Relaxed surfaces of SrCu2GeSe4 (Ama2)

Miller indices refer to the conventional cell with roughly a = 10.7 Å, b = 10.7 Å, c = 6.5 Å. A slab's termination, or an adsorbate's site, needn't be the most stable one. Unless it was free, the lattice is the bulk crystal's, which may come from another functional.

A (211) slab (24 Cu, 12 Ge, 48 Se and 12 Sr atoms), relaxed in r2SCAN+rVV10 with the first 34 atoms held:
96
Lattice="12.5446 0 0 -0.5311 15.4688 0 0 0 26.9924" pbc="T T F"
Cu 3.37 11.361 11.564
Cu 9.642 11.361 11.564
Se 4.822 9.647 12.414
Se 11.095 9.647 12.414
Se 1.299 12.238 12.506
Se 7.571 12.238 12.506
Ge 6.115 4.233 12.765
Ge 12.388 4.233 12.765
Se 3.743 4.082 12.91
Se 10.015 4.082 12.91
Se 0.333 6.538 13.131
Se 6.605 6.538 13.131
Cu 2.777 1.87 13.252
Cu 9.049 1.87 13.252
Cu 3.37 13.143 13.419
Cu 9.642 13.143 13.419
Sr 3.402 7.118 13.709
Sr 9.674 7.118 13.709
Sr 0 14.853 13.709
Sr 6.272 14.853 13.709
Ge 0.027 10.786 13.901
Ge 6.299 10.786 13.901
Se 0.662 2.629 14.306
Se 6.935 2.629 14.306
Se 3.203 15.407 14.312
Se 9.476 15.407 14.312
Cu 2.777 3.652 15.107
Cu 9.049 3.652 15.107
Se 1.629 9.527 15.111
Se 7.902 9.527 15.111
Se 4.822 12.226 15.098
Se 11.095 12.226 15.098
Cu 0.499 7.34 15.428
Cu 6.772 7.34 15.428
Se 1.483 13.518 8.417
Se 7.741 13.595 8.38
Se 4.638 0.808 8.554
Se 10.899 0.904 8.554
Ge 9.06 8.142 8.631
Cu 5.987 14.974 8.666
Se 0.221 7.94 8.931
Se 6.575 8.069 8.992
Se 3.024 10.446 9.283
Se 9.442 10.462 9.318
Ge 2.461 8.229 9.407
Cu 11.927 5.876 9.799
Cu 5.66 6.078 9.84
Sr 6.398 11.1 9.838
Sr -0.081 11.222 9.827
Ge 9.123 14.832 9.837
Ge 2.783 14.67 9.854
Cu 0.071 1.345 10.017
Cu 6.343 1.559 10.019
Sr 3.347 3.25 10.023
Sr 9.641 3.341 10.014
Se 0.278 3.818 10.41
Se 6.513 3.941 10.377
Se 3.397 6.418 10.506
Se 9.753 6.588 10.476
Se 1.971 0.732 11.217
Se 8.211 0.782 11.221
Se 4.458 13.548 11.184
Se 10.693 13.604 11.202
Cu 11.886 7.771 11.27
Cu 6.077 7.995 11.307
Se 8.262 5.664 16.249
Se 2.012 5.661 16.293
Se 4.743 8.21 16.423
Se 11.008 8.197 16.402
Cu 0.311 11.105 16.412
Cu 6.566 11.096 16.414
Ge 9.429 0.114 16.643
Ge 2.609 15.457 16.651
Se 0.797 0.014 16.825
Se 7.069 0.005 16.783
Se 3.753 2.343 16.888
Se 9.841 2.421 17.102
Sr 6.804 3.173 17.428
Sr 0.237 3.26 17.359
Cu 11.978 13.318 17.448
Cu 5.78 13.316 17.507
Cu 0.353 8.943 17.697
Cu 6.703 8.909 17.671
Sr 3.338 10.841 17.78
Sr 9.602 10.835 17.797
Ge 9.759 6.708 17.866
Ge 3.427 6.828 17.901
Se 9.776 13.992 18.121
Se 3.554 13.969 18.168
Cu 3.806 3.769 18.591
Se 0.097 11.326 18.681
Se 6.382 11.285 18.693
Se 11.063 5.25 19.015
Se 8.42 8.206 19.101
Se 2.077 8.28 19.133
Se 4.875 5.578 19.293

A (011) slab (8 Cu, 4 Ge, 16 Se and 4 Sr atoms), relaxed in r2SCAN+rVV10 with the first 11 atoms held:
32
Lattice="6.2723 0 0 0 10.7181 0 0 0 25.3926" pbc="T T F"
Se 1.952 6.178 11.321
Se 1.952 9.9 11.321
Ge 3.429 8.039 11.531
Cu 2.777 1.393 11.933
Cu 2.777 3.966 11.933
Se 0.662 2.68 12.116
Se 5.031 8.039 13.277
Sr 0.531 0 14.042
Sr 0.531 5.359 14.042
Se 3.735 0.819 14.06
Se 3.735 4.54 14.06
Se 1.746 8.039 7.658
Se 0.287 0.811 8.409
Se 0.287 4.548 8.409
Sr 3.406 5.496 8.623
Sr 3.406 10.581 8.623
Cu 0.626 6.755 9.362
Cu 0.626 9.322 9.362
Se 4.847 8.039 9.6
Ge 6.126 2.68 9.834
Se 3.727 2.68 10.056
Cu 3.903 6.767 15.098
Se 1.857 8.039 15.108
Cu 3.903 9.31 15.098
Ge 3.249 2.68 15.489
Se 0.856 2.68 15.6
Se 5.406 6.277 16.868
Se 5.406 9.8 16.868
Cu 5.759 1.351 17.027
Cu 5.759 4.008 17.027
Ge 0.827 8.039 17.409
Se 3.95 2.68 17.733

A (031) slab (16 Cu, 8 Ge, 32 Se and 8 Sr atoms), relaxed in r2SCAN+rVV10 with the first 28 atoms held:
64
Lattice="10.7181 0 0 0 11.1664 0 0 0 27.7805" pbc="T T F"
Cu 6.752 1.701 11.628
Cu 9.325 1.701 11.628
Ge 8.039 9.313 11.927
Ge 2.68 2.072 12.298
Sr 0 5.136 12.417
Sr 5.359 5.136 12.417
Se 6.178 10.697 12.483
Se 9.9 10.697 12.483
Se 8.039 7.053 12.639
Cu 1.393 9.677 12.601
Cu 3.966 9.677 12.601
Se 8.039 3.485 12.68
Se 2.68 4.023 13.664
Se 2.68 0.252 13.815
Se 0.819 7.785 13.965
Se 4.54 7.785 13.965
Cu 6.752 7.135 14.76
Cu 9.325 7.135 14.76
Ge 8.039 3.581 15.059
Ge 2.68 7.506 15.431
Sr 0 10.57 15.549
Sr 5.359 10.57 15.549
Se 6.178 4.965 15.616
Se 9.9 4.965 15.616
Cu 1.393 3.945 15.734
Cu 3.966 3.945 15.734
Se 8.039 1.321 15.772
Se 8.039 8.919 15.812
Se 0.761 8.435 7.635
Se 4.598 8.435 7.635
Ge 8.039 3.907 8.248
Cu 6.27 7.438 8.936
Cu 9.808 7.438 8.936
Ge 2.68 8.083 8.935
Se 6.247 5.185 9.445
Se 9.83 5.185 9.445
Sr 5.501 10.807 9.433
Sr 10.576 10.807 9.433
Se 8.039 1.635 9.472
Se 8.039 8.968 9.512
Cu 1.34 4.386 9.708
Cu 4.019 4.386 9.708
Se 2.68 6.15 10.426
Se 2.68 9.879 10.531
Se 0.83 2.344 10.801
Se 4.529 2.344 10.801
Se 2.68 9.507 16.741
Se 2.68 5.718 16.983
Se 0.823 2.064 17.127
Se 4.536 2.064 17.127
Cu 6.774 1.424 17.984
Cu 9.303 1.424 17.984
Ge 8.039 8.893 18.223
Sr 5.609 4.703 18.646
Sr 10.469 4.703 18.646
Ge 2.68 2.044 18.671
Cu 1.39 10.038 18.66
Cu 3.969 10.038 18.66
Se 6.247 10.379 18.843
Se 9.83 10.379 18.843
Se 8.039 6.754 19.104
Se 8.039 2.997 19.275
Se 2.68 4.026 19.878
Se 2.68 0.184 20.136

A (210) slab (20 Cu, 10 Ge, 40 Se and 10 Sr atoms), relaxed in r2SCAN+rVV10:
80
Lattice="6.5325 0 0 0 23.951 0 0 0 26.3932" pbc="T T F"
Se 1.834 21.497 7.572
Se 5.018 5.21 7.719
Se 1.735 16.823 7.766
Ge 6.092 21.679 7.841
Se 4.9 9.037 8.158
Se 4.935 19.748 8.476
Cu 2.753 23.4 8.453
Cu 6.292 17.771 8.551
Sr 6.258 2.66 8.747
Se 1.727 11.725 8.721
Sr 0.143 14.236 8.745
Se 1.683 7.337 8.841
Se 5.049 23.638 8.765
Cu 3.006 5.301 8.864
Ge 5.85 7.071 8.994
Cu 6.191 10.732 9.08
Ge 2.571 16.917 9.966
Se 1.602 0.425 10.239
Se 4.937 16.596 10.198
Se 4.84 12.362 10.395
Se 1.641 4.198 10.52
Sr 3.094 9.65 10.561
Cu 5.831 18.945 10.629
Cu 2.455 12.819 10.72
Sr 3.274 21.445 10.744
Cu 2.558 6.488 10.971
Cu 5.855 0.33 11.077
Se 1.649 18.828 11.106
Se 4.925 6.725 11.228
Se 1.628 15.101 11.213
Se 4.872 2.573 11.41
Ge 2.529 2.223 11.513
Ge 5.854 12.184 12.532
Se 1.57 7.693 12.74
Se 4.901 19.472 12.725
Se 1.632 11.77 12.832
Cu 5.754 8.168 12.949
Se 4.723 23.237 12.912
Cu 2.584 13.994 13.104
Sr 6.5 4.796 13.197
Sr 6.457 16.772 13.197
Cu 2.584 19.55 13.29
Cu 5.754 1.424 13.445
Se 4.723 10.307 13.481
Se 1.632 21.774 13.561
Se 1.57 1.9 13.653
Se 4.901 14.072 13.668
Ge 5.854 21.359 13.861
Ge 2.529 7.369 14.881
Se 4.872 7.019 14.983
Se 4.925 2.868 15.166
Se 1.628 18.443 15.18
Cu 5.855 9.263 15.317
Se 1.649 14.716 15.288
Cu 2.558 3.104 15.423
Sr 3.274 12.099 15.649
Cu 2.455 20.724 15.673
Cu 5.831 14.598 15.764
Sr 3.094 23.894 15.832
Se 1.641 5.395 15.874
Se 4.84 21.182 15.998
Se 1.602 9.168 16.154
Se 4.937 16.947 16.195
Ge 2.571 16.627 16.427
Cu 6.191 22.812 17.313
Ge 5.85 2.522 17.399
Cu 3.006 4.292 17.529
Se 1.683 2.256 17.553
Sr 6.258 6.932 17.646
Se 5.049 9.906 17.628
Sr 0.143 19.307 17.648
Se 1.727 21.819 17.672
Cu 6.292 15.773 17.842
Cu 2.753 10.143 17.94
Se 4.935 13.796 17.917
Se 4.9 0.556 18.235
Ge 6.092 11.865 18.552
Se 1.735 16.721 18.627
Se 5.018 4.383 18.674
Se 1.834 12.047 18.821

A (210) slab (20 Cu, 10 Ge, 40 Se and 10 Sr atoms), relaxed in r2SCAN+rVV10:
80
Lattice="6.5325 0 0 0 23.951 0 0 0 26.3932" pbc="T T F"
Se 1.844 21.508 7.579
Se 5.008 5.218 7.727
Ge 6.068 21.694 7.707
Se 1.748 16.808 7.772
Se 4.883 9.038 8.163
Cu 2.755 23.423 8.437
Cu 6.313 17.788 8.544
Se 4.955 19.748 8.481
Sr 6.243 2.648 8.729
Se 5.048 23.652 8.748
Se 1.712 11.715 8.756
Sr 0.146 14.255 8.766
Cu 2.995 5.311 8.868
Se 1.669 7.35 8.854
Ge 5.837 7.071 9.007
Cu 6.175 10.72 9.097
Ge 2.594 16.91 9.968
Se 1.596 0.429 10.231
Se 4.957 16.595 10.206
Se 4.853 12.346 10.408
Se 1.62 4.198 10.511
Sr 3.094 9.634 10.602
Cu 5.846 18.959 10.623
Cu 2.467 12.809 10.741
Sr 3.287 21.434 10.686
Cu 5.836 0.332 11.044
Cu 2.54 6.475 10.982
Se 1.664 18.819 11.103
Se 4.908 6.738 11.238
Se 1.652 15.095 11.224
Se 4.862 2.585 11.404
Ge 2.52 2.226 11.498
Ge 5.862 12.176 12.556
Se 4.916 19.471 12.723
Se 1.56 7.686 12.752
Se 1.64 11.762 12.854
Se 4.719 23.235 12.889
Cu 5.748 8.17 12.975
Cu 2.598 13.983 13.122
Sr 6.486 4.796 13.197
Sr 6.477 16.772 13.197
Cu 2.598 19.561 13.271
Cu 5.748 1.423 13.418
Se 4.719 10.309 13.504
Se 1.64 21.782 13.539
Se 1.56 1.907 13.642
Se 4.916 14.073 13.67
Ge 5.862 21.367 13.837
Ge 2.52 7.367 14.895
Se 4.862 7.008 14.99
Se 4.908 2.854 15.155
Se 1.652 18.449 15.169
Cu 5.836 9.261 15.349
Se 1.664 14.725 15.29
Cu 2.54 3.117 15.411
Sr 3.287 12.11 15.708
Cu 2.467 20.735 15.652
Cu 5.846 14.585 15.77
Sr 3.094 23.91 15.791
Se 1.62 5.395 15.883
Se 4.853 21.198 15.985
Se 1.596 9.164 16.162
Se 4.957 16.949 16.187
Ge 2.594 16.634 16.425
Cu 6.175 22.824 17.296
Ge 5.837 2.521 17.387
Se 1.669 2.243 17.539
Cu 2.995 4.282 17.525
Se 5.048 9.892 17.646
Sr 0.146 19.288 17.627
Se 1.712 21.828 17.638
Sr 6.243 6.945 17.664
Cu 6.313 15.756 17.849
Se 4.955 13.795 17.912
Cu 2.755 10.12 17.957
Se 4.883 0.554 18.23
Se 1.748 16.736 18.621
Se 5.008 4.375 18.666
Ge 6.068 11.85 18.687
Se 1.844 12.035 18.814

A (211) slab (12 Cu, 6 Ge, 24 Se and 6 Sr atoms), relaxed in r2SCAN+rVV10 with the first 20 atoms held:
48
Lattice="6.2723 0 0 -0.5311 15.4688 0 0 0 26.675" pbc="T T F"
Se 1.952 0.778 11.234
Cu 5.647 7.673 11.243
Se 4.5 13.548 11.247
Cu 3.37 11.361 11.564
Se 4.822 9.647 12.414
Se 1.299 12.238 12.506
Ge 6.115 4.233 12.765
Se 3.743 4.082 12.91
Se 0.333 6.538 13.131
Cu 2.777 1.87 13.252
Cu 3.37 13.143 13.419
Sr 3.402 7.118 13.709
Sr 0 14.853 13.709
Ge 0.027 10.786 13.901
Se 0.662 2.629 14.306
Se 3.203 15.407 14.312
Cu 2.777 3.652 15.107
Se 1.629 9.527 15.111
Se 4.822 12.226 15.098
Cu 0.499 7.34 15.428
Se 1.449 13.527 8.453
Se 4.633 0.78 8.576
Ge 2.754 8.129 8.713
Cu -0.301 14.917 8.726
Se 0.305 7.939 8.982
Se 3.176 10.431 9.318
Cu 5.681 5.88 9.668
Sr 0.066 10.949 9.865
Cu 0.065 1.518 10.037
Sr 3.4 3.364 10.03
Ge 2.818 14.704 9.959
Se 0.31 3.862 10.382
Se 3.507 6.533 10.455
Se 2.032 5.703 16.217
Se 4.754 8.262 16.34
Se 0.754 0.074 16.654
Ge 3.157 0.228 16.685
Cu 0.027 12.929 16.822
Se 3.53 2.516 17.148
Sr 0.281 3.411 17.382
Cu 0.55 9.107 17.354
Sr 3.426 10.913 17.705
Ge 3.505 6.809 17.836
Cu 5.237 14.521 18.237
Se 0.32 11.308 18.415
Se 3.05 14.142 18.418
Se 4.779 5.343 19.009
Se 2.118 8.321 18.977

A (311) slab (16 Cu, 8 Ge, 32 Se and 8 Sr atoms), relaxed in r2SCAN+rVV10 with the first 29 atoms held:
64
Lattice="6.2723 0 0 2.3394 19.8693 0 0 0 28.3157" pbc="T T F"
Ge 2.898 12.232 11.795
Cu 6.241 14.639 11.78
Ge 6.115 1.33 12.415
Sr 2.871 16.259 12.397
Cu 5.116 18.786 12.433
Se 3.743 1.153 12.528
Cu 3.37 8.555 12.623
Se 4.5 10.762 12.737
Se 4.822 6.709 13.123
Se 6.074 16.685 13.096
Se 6.605 3.52 13.222
Se 7.693 13.412 13.249
Se 3.002 19.326 13.614
Se 1.299 9.232 13.717
Sr 3.402 3.976 13.901
Cu 2.777 0.304 14.599
Ge 6.299 7.536 14.803
Cu 3.37 9.943 14.789
Sr 6.272 11.563 15.405
Cu 2.246 14.09 15.441
Ge 5.584 16.503 15.423
Se 3.212 16.327 15.536
Cu 0.499 3.859 15.631
Se 1.629 6.066 15.745
Se 1.952 2.013 16.131
Se 3.203 11.99 16.104
Se 6.074 18.693 16.23
Se 4.822 8.716 16.257
Se 6.403 14.63 16.623
Se 7.102 18.665 7.69
Ge 5.902 16.825 8.685
Cu 2.505 18.979 9.218
Se 6.553 5.741 9.44
Ge 2.69 5.923 9.404
Sr 3.404 0.848 9.521
Cu 5.719 3.568 9.796
Se 7.445 15.308 9.765
Se 0.3 1.412 10.02
Cu 6.372 13.038 10.022
Se 1.559 11.271 10.081
Se 3.155 8.09 10.238
Se 4.347 18.01 10.253
Se 3.511 3.995 10.627
Se 4.224 13.883 10.653
Sr 6.308 8.625 10.886
Cu 5.682 5.112 11.642
Se 4.735 4.449 16.789
Sr 2.915 19.156 17.037
Cu 6.562 7.344 17.327
Cu 2.339 15.459 17.655
Ge 3.411 2.753 17.915
Cu 6.65 4.97 18.169
Ge 2.732 11.701 18.455
Cu 6.595 18.786 18.539
Sr 3.345 6.813 18.623
Se 6.64 11.544 18.573
Cu 5.812 9.313 18.841
Se 4.768 1.145 18.948
Se 3.189 13.885 19.345
Se 7.981 17.125 19.309
Se 2.107 4 19.417
Se 6.402 7.093 19.605
Se 3.6 9.84 19.582
Sr 6.337 14.493 19.622

A (122) slab (16 Cu, 8 Ge, 32 Se and 8 Sr atoms), relaxed in r2SCAN+rVV10 with the first 24 atoms held:
64
Lattice="6.2723 0 0 2.8706 22.1498 0 0 0 26.0542" pbc="T T F"
Cu 6.772 17.733 11.046
Cu 2.777 9.444 11.407
Se 3.735 1.581 11.559
Sr 0.531 2.378 11.748
Se 5.031 5.164 11.682
Se 6.935 10.643 11.908
Se 1.952 14.228 12.02
Cu 2.777 11.933 12.055
Ge 6.115 21.575 12.454
Ge 3.429 15.976 12.691
Se 3.743 21.523 12.657
Se 8.224 17.83 12.957
Cu 3.901 3.467 13.097
Sr 6.804 7.564 13.097
Se 3.735 8.352 13.321
Se 1.83 4.706 13.441
Cu 3.901 5.956 13.745
Cu 2.777 19.817 14.106
Se 3.735 11.954 14.258
Sr 6.804 12.751 14.447
Se 5.031 15.537 14.381
Se 6.935 21.015 14.606
Se 5.353 2.451 14.718
Cu 6.179 0.156 14.754
Se 6.521 9.739 7.888
Se 4.803 6.126 8.006
Sr 3.397 8.919 8.075
Se 0.644 0.326 8.778
Se 6.544 13.419 8.784
Cu 6.441 7.588 8.859
Se 7.864 16.979 8.937
Se 1.961 3.862 9.065
Sr 3.331 14.397 9.199
Cu 5.343 21.349 9.333
Cu 2.406 1.621 9.588
Cu 6.414 5.213 9.617
Ge 6.139 11.289 9.719
Ge 3.441 5.501 9.887
Se 3.743 11.22 9.958
Se 2.005 7.421 10.321
Cu 6.831 15.274 10.297
Sr 3.317 19.252 10.28
Se 6.647 20.084 10.657
Se 4.796 16.483 10.84
Ge 3.278 9.789 15.182
Se 7.151 9.771 15.271
Ge 0.631 4.158 15.475
Se 5.294 5.909 15.744
Sr 6.898 17.965 15.832
Cu 4.084 13.751 15.886
Se 3.791 18.669 15.962
Cu 5.833 8.081 16.296
Se 8.132 15.002 16.266
Cu 4.168 16.224 16.546
Sr 3.799 1.075 16.899
Cu 5.829 10.694 16.969
Se 0.794 0.473 17.08
Ge 2.924 20.452 17.2
Se 1.922 3.578 17.258
Se 4 9.219 17.331
Ge 6.193 14.749 17.592
Se 5.096 12.703 17.819
Se 7.121 20.195 18.063
Se 5.391 16.649 18.54

A (133) slab (24 Cu, 12 Ge, 48 Se and 12 Sr atoms), relaxed in r2SCAN+rVV10 with the first 41 atoms held:
96
Lattice="6.2723 0 0 2.8706 32.6344 0 0 0 28.4442" pbc="T T F"
Cu 2.777 10.387 12.567
Ge 6.115 22.564 12.607
Sr 3.402 30.728 12.575
Se 6.605 31.532 12.732
Se 1.952 15.206 12.782
Se 3.743 22.528 12.813
Cu 6.772 26.645 12.914
Se 6.935 11.624 12.967
Cu 2.777 12.922 13.007
Se 5.031 6.145 13.195
Se 4.7 27.908 13.153
Ge 3.429 17.004 13.306
Se 3.735 2.565 13.369
Se 1.952 18.873 13.418
Cu 6.772 29.179 13.353
Sr 0.531 3.374 13.491
Ge 3.245 0.49 14.439
Sr 6.804 8.654 14.406
Cu 2.777 20.948 14.399
Se 0.872 0.454 14.645
Se 3.735 9.458 14.564
Se 8.224 25.766 14.613
Cu 3.901 4.571 14.745
Se 6.935 22.184 14.798
Cu 2.777 23.483 14.838
Se 1.83 5.834 14.985
Se 5.031 16.705 15.026
Ge 3.429 27.564 15.137
Cu 3.901 7.105 15.185
Se 3.735 13.125 15.2
Se 8.224 29.434 15.249
Sr 6.804 13.935 15.322
Sr 6.804 19.215 16.238
Cu 2.777 31.508 16.23
Ge 3.245 11.051 16.27
Se 5.353 3.693 16.445
Se 3.735 20.018 16.396
Se 7.145 11.015 16.476
Se 4.064 0.11 16.63
Cu 3.901 15.131 16.577
Cu 6.179 1.409 16.67
Se 1.705 7.157 7.613
Se 6.562 3.631 7.852
Sr 3.391 4.446 8.196
Ge 6.091 1.535 8.908
Sr 3.398 9.484 9.031
Se 6.555 10.459 8.977
Se 3.695 1.427 9.143
Cu 0.638 5.669 9.114
Cu 6.886 8.15 9.538
Se 1.75 17.68 9.495
Se 4.837 6.811 9.56
Se 6.558 14.116 9.638
Sr 3.404 15.01 10.006
Ge 6.123 12.036 10.724
Se 3.727 11.989 10.937
Sr 3.406 20.015 10.889
Se 6.556 20.993 10.858
Cu 2.907 0.199 10.995
Se 1.899 4.752 10.987
Cu 6.901 16.126 10.957
Se 0.669 1.078 11.146
Cu 2.808 2.598 11.131
Se 4.846 17.341 11.405
Cu 6.894 18.653 11.392
Se 7.922 28.239 11.424
Ge 3.453 6.496 11.486
Se 6.487 24.663 11.527
Se 1.952 8.345 11.58
Sr 3.286 25.526 11.817
Se 1.859 16.398 16.826
Se 4.99 27.254 16.896
Cu 3.909 17.639 17.048
Se 5.348 7.236 17.053
Se 3.729 23.748 17.06
Sr 6.824 24.544 17.061
Ge 0.725 5.376 17.212
Cu 5.764 9.433 17.586
Cu 5.755 12.112 18.064
Ge 3.256 21.648 18.102
Sr 6.774 29.923 18.077
Se 7.125 21.648 18.212
Se 5.402 14.373 18.257
Se 3.562 30.776 18.341
Se 3.966 10.655 18.48
Cu 4.079 25.765 18.602
Se 8.084 26.943 18.724
Cu 3.964 28.469 18.772
Se 5.412 17.84 18.871
Ge 7.097 16.009 19.095
Cu 5.766 20.052 19.369
Cu 5.804 22.769 19.793
Ge 6.17 26.823 20.095
Se 3.985 21.305 20.303
Se 5.074 24.813 20.57
Se 5.309 28.812 20.752

A (011) slab (16 Cu, 8 Ge, 32 Se and 8 Sr atoms), relaxed in r2SCAN+rVV10 with the first 28 atoms held:
64
Lattice="10.7181 0 0 0 12.5446 0 0 0 26.5537" pbc="T T F"
Se 6.178 4.321 11.321
Se 9.9 4.321 11.321
Se 6.178 10.593 11.321
Se 9.9 10.593 11.321
Ge 8.039 2.844 11.531
Ge 8.039 9.116 11.531
Cu 1.393 3.495 11.933
Cu 3.966 3.495 11.933
Cu 1.393 9.768 11.933
Cu 3.966 9.768 11.933
Se 2.68 5.61 12.116
Se 2.68 11.882 12.116
Se 8.039 1.241 13.277
Se 8.039 7.514 13.277
Sr 0 5.741 14.042
Sr 5.359 5.741 14.042
Sr 0 12.013 14.042
Sr 5.359 12.013 14.042
Se 0.819 2.538 14.06
Se 4.54 2.538 14.06
Se 0.819 8.81 14.06
Se 4.54 8.81 14.06
Cu 6.752 2.371 15.074
Cu 9.325 2.371 15.074
Se 8.039 4.442 15.094
Cu 6.752 8.644 15.074
Cu 9.325 8.644 15.074
Se 8.039 10.715 15.094
Se 8.039 4.624 7.608
Se 0.813 12.275 8.349
Se 4.546 12.275 8.349
Se 0.792 6.058 8.408
Se 4.567 6.058 8.408
Sr 5.538 3.016 8.597
Sr 10.539 3.016 8.597
Sr 0.052 9.114 8.805
Sr 5.307 9.114 8.805
Cu 6.776 5.741 9.385
Cu 9.301 5.741 9.385
Se 8.039 1.417 9.511
Se 8.039 7.878 9.458
Ge 2.68 0.159 9.832
Ge 2.68 6.378 9.837
Cu 6.4 12.339 9.791
Cu 9.677 12.339 9.791
Se 2.68 2.548 10.027
Se 2.68 8.783 10.14
Ge 2.68 3.018 15.492
Ge 2.68 9.318 15.487
Se 2.68 5.41 15.579
Se 2.68 11.712 15.569
Se 6.293 0.879 16.858
Se 9.784 0.879 16.858
Se 6.256 7.242 16.943
Se 9.821 7.242 16.943
Cu 1.33 0.527 17.011
Cu 4.029 0.527 17.011
Cu 1.36 6.758 17.019
Cu 3.999 6.758 17.019
Ge 8.039 5.615 17.227
Ge 8.039 11.715 17.427
Se 2.68 2.315 17.729
Se 2.68 8.6 17.707
Se 8.039 4.244 18.966

A (342) slab (24 Cu, 12 Ge, 48 Se and 12 Sr atoms), relaxed in r2SCAN+rVV10 with the first 37 atoms held:
96
Lattice="12.4185 0 0 -1.1816 16.852 0 0 0 25.9031" pbc="T T F"
Se 3.714 0.687 10.962
Se 7.194 11.931 11.037
Se 11.175 10.919 11.283
Se 5.316 4.731 11.428
Sr 1.725 11.991 11.388
Cu 6.914 2.89 11.465
Ge 4.386 16.202 11.644
Se 9.239 3.546 11.794
Cu 0.271 5.398 11.909
Se 0.302 14.789 11.869
Se 11.009 7.22 12.017
Cu 3.244 8.568 11.967
Ge 10.368 14.622 12.226
Sr 7.801 6.482 12.284
Cu 9.019 11.075 12.41
Se 3.972 14.079 12.613
Se 6.926 0.912 12.829
Se 2.264 6.521 12.754
Se 9.726 16.752 13.074
Sr 1.457 0.973 13.179
Se 3.866 10.564 13.22
Cu 5.464 8.723 13.257
Ge 4.118 5.184 13.436
Se 7.79 9.379 13.585
Se 0.033 3.771 13.66
Cu 11.24 11.231 13.7
Se 9.559 13.054 13.808
Cu 1.794 14.401 13.758
Ge 10.1 3.603 14.018
Sr 6.351 12.316 14.075
Cu 8.751 0.057 14.202
Se 3.704 3.061 14.404
Se 0.814 12.354 14.545
Se 5.476 6.746 14.62
Se 9.457 5.734 14.866
Sr 0.007 6.806 14.971
Se 2.416 16.398 15.011
Se 7.219 9.826 7.796
Se 0.648 15.007 7.954
Sr 4.386 0.409 8.059
Se 3.231 3.205 8.212
Se 10.92 8.768 8.199
Ge 0.714 2.932 8.295
Se 0.284 12.577 8.472
Ge 6.574 4.829 8.65
Cu 8.662 8.16 8.567
Cu 1.948 10.982 8.673
Sr 9.618 11.543 8.818
Se 4.154 11.777 8.874
Se 6.958 2.413 8.965
Cu 11.16 15.98 9.021
Se 8.615 5.929 9.222
Se 0.206 5.024 9.504
Se 5.533 15.688 9.564
Sr 3.049 6.003 9.685
Ge 5.898 10.341 9.65
Se 9.464 14.565 9.939
Se 0.097 1.25 10.044
Se 1.749 9.002 10.009
Cu 0.879 16.199 10.015
Cu 4.711 2.762 10.085
Cu 7.145 14.111 10.206
Ge 11.777 8.776 10.359
Cu 4.732 13.453 10.383
Sr 9.36 0.707 10.521
Cu 10.5 5.221 10.571
Se 5.405 8.274 10.779
Cu 3.929 14.579 15.244
Ge 2.696 11.031 15.296
Se 6.246 15.31 15.343
Se 9.282 2.024 15.565
Cu 1.509 3.396 15.613
Se 11.018 9.724 15.611
Cu 10.871 0.144 15.658
Sr 6.064 1.488 15.942
Ge 8.652 9.423 15.851
Cu 7.253 5.733 16.079
Se 0.528 1.26 16.227
Se 2.236 9.023 16.448
Se 3.873 12.65 16.627
Sr 11.029 13.148 16.616
Cu 3.679 3.493 16.893
Se 8.188 11.545 16.87
Se 1.846 5.296 17.01
Cu 10.046 6.5 17.105
Ge 1.161 16.8 17.07
Cu 0.027 8.669 17.198
Cu 6.069 12.302 17.177
Se 5.93 4.279 17.44
Sr 4.431 6.863 17.42
Se 7.985 7.71 17.375
Ge 7.145 14.487 17.409
Se 9.245 15.501 17.456
Se 3.824 1.443 18.135
Se -0.329 6.578 18.15
Se 0.62 14.866 18.139

A (100) slab (8 Cu, 4 Ge, 16 Se and 4 Sr atoms), relaxed in r2SCAN+rVV10 with the first 10 atoms held:
32
Lattice="6.5325 0 0 0 10.7095 0 0 0 26.1181" pbc="T T F"
Cu 5.902 3.015 11.666
Cu 2.636 8.37 11.666
Se 1.684 2.725 12.24
Se 4.95 8.08 12.24
Sr 0 0 13.059
Sr 3.266 5.355 13.059
Se 4.95 2.629 13.878
Se 1.684 7.984 13.878
Cu 2.636 2.34 14.452
Cu 5.902 7.694 14.452
Sr 6.24 0.244 8.273
Se 1.864 2.57 8.303
Se 5.135 8.09 8.328
Cu 3.041 8.301 9.292
Cu 0.306 3.8 9.451
Ge 2.552 1.573 10.345
Se 4.921 4.8 10.258
Se 1.727 6.489 10.262
Ge 5.919 6.979 10.304
Se 1.637 10.068 10.314
Se 4.838 1.12 10.661
Se 1.572 4.234 15.457
Ge 5.818 3.782 15.773
Se 4.903 5.997 15.804
Ge 2.653 9.085 15.814
Se 1.655 0.554 15.86
Se 4.993 9.575 15.856
Cu 3.573 1.554 16.667
Cu 6.308 7.763 16.826
Se 5.13 2.785 17.815
Sr 2.973 5.111 17.846
Se 1.869 7.974 17.79
